Relaxed structures: GaAs0.6875P0.3125/In0.4375Al0.5625P on GaAs(110)

Each layer is strained to the substrate's lattice, and an alloy is one quasirandom cell.

A superlattice of the two layers (Al18As22Ga32In14P42), relaxed in r2SCAN:
128
Lattice="7.9917 0 0 0 11.302 0 0 0 31.6274" pbc="T T T"
Ga 4.056 0.038 0.9
Ga 7.932 0.039 0.915
As 5.995 4.24 0.917
As 1.997 4.275 0.924
Ga 4.013 5.693 0.908
Ga 7.975 5.691 0.913
P 5.993 9.926 0.933
As 1.999 10.002 1.028
As 4.008 1.428 2.906
As 7.979 1.429 2.936
Ga 2.001 2.851 2.91
Ga 5.99 2.858 2.929
As 4.004 7.145 2.91
As 7.985 7.15 2.886
Ga 5.995 8.601 2.921
Ga 1.997 8.565 2.991
As 1.999 4.288 4.887
As 5.993 4.296 4.893
Ga 4.002 5.733 4.925
Ga 7.988 5.704 4.854
P 2 9.931 4.923
P 5.992 9.935 4.894
Ga 3.997 11.262 4.867
Ga 7.99 11.285 4.931
As 4.002 1.433 6.814
P 7.983 1.423 6.83
Ga 1.949 2.804 6.835
Ga 6.041 2.815 6.834
P 4.005 7.145 6.838
As 7.987 7.148 6.817
Ga 2.045 8.512 6.821
Ga 5.952 8.547 6.835
Ga 7.945 0.026 8.748
Ga 4.045 0.003 8.782
As 1.998 4.285 8.787
As 5.994 4.282 8.802
Ga -0.001 5.707 8.785
Ga 3.998 5.736 8.761
As 1.999 9.946 8.801
P 5.994 9.94 8.778
As 7.983 7.158 10.748
As 4.005 1.422 10.759
As 7.984 1.417 10.77
Ga 2.003 2.841 10.762
Ga 5.99 2.856 10.799
As 4.006 7.156 10.781
Ga 1.994 8.565 10.819
Ga 5.998 8.606 10.757
As 1.999 4.301 12.722
Ga 7.989 5.701 12.696
P 5.987 9.933 12.74
Ga 3.996 11.259 12.713
As 5.994 4.301 12.771
Ga 4 5.728 12.784
P 2.005 9.928 12.765
Ga -0.001 11.292 12.781
P 0 1.498 14.632
As 3.994 1.469 14.617
As 7.99 7.152 14.635
Ga 5.933 8.481 14.637
Ga 1.967 2.843 14.678
Ga 6.022 2.836 14.729
P 4.002 7.067 14.745
Ga 2.062 8.485 14.661
P 2.093 4.187 16.611
P 5.994 9.747 16.614
P 1.998 9.783 16.614
P 5.893 4.109 16.734
Al 4.011 5.585 16.669
In 7.97 5.575 16.712
In 4.012 11.275 16.737
In 7.976 11.294 16.675
Al 5.978 2.807 18.748
P 3.994 6.817 18.716
In 2.017 8.403 18.721
P 4.103 1.38 18.833
P 7.886 1.399 18.789
In 2.013 2.815 18.755
In 5.974 8.401 18.759
P 0.001 6.91 18.851
Al 4.022 0.011 20.742
Al 7.958 0.023 20.722
P 5.993 4.19 20.7
Al 4.026 5.556 20.726
P 2.003 10.053 20.663
P 1.996 4.305 20.817
Al 7.959 5.556 20.753
P 5.981 9.94 20.81
P 3.994 1.481 22.59
P 7.99 1.504 22.588
Al 2.012 2.811 22.644
Al 5.978 2.802 22.639
P 7.883 7.022 22.591
In 2.019 8.407 22.607
Al 5.977 8.411 22.641
P 4.109 6.934 22.666
In 7.955 0.009 24.649
P 2.095 4.172 24.571
Al 4.029 5.543 24.631
P 5.992 9.728 24.586
In 4.03 0.008 24.661
P 5.895 4.062 24.665
In 7.958 5.555 24.661
P 1.998 9.841 24.666
In 2.015 2.816 26.721
Al 5.978 2.805 26.696
P 3.996 6.805 26.662
In 2.024 8.401 26.719
In 5.973 8.396 26.739
P 4.108 1.378 26.794
P 7.883 1.408 26.769
P 0.005 6.898 26.807
P 5.994 4.184 28.639
P 2.002 10.061 28.64
Al 4.026 0.013 28.714
Al 7.961 0.018 28.69
Al 4.029 5.559 28.68
Al 7.958 5.557 28.729
P 1.999 4.291 28.795
P 5.99 9.944 28.776
P 4.004 1.44 30.609
P 7.984 1.432 30.607
Al 1.998 2.772 30.61
Al 5.994 2.777 30.559
P 4.109 7.019 30.564
P 7.875 7.019 30.592
In 1.994 8.433 30.587
Al 5.993 8.477 30.649
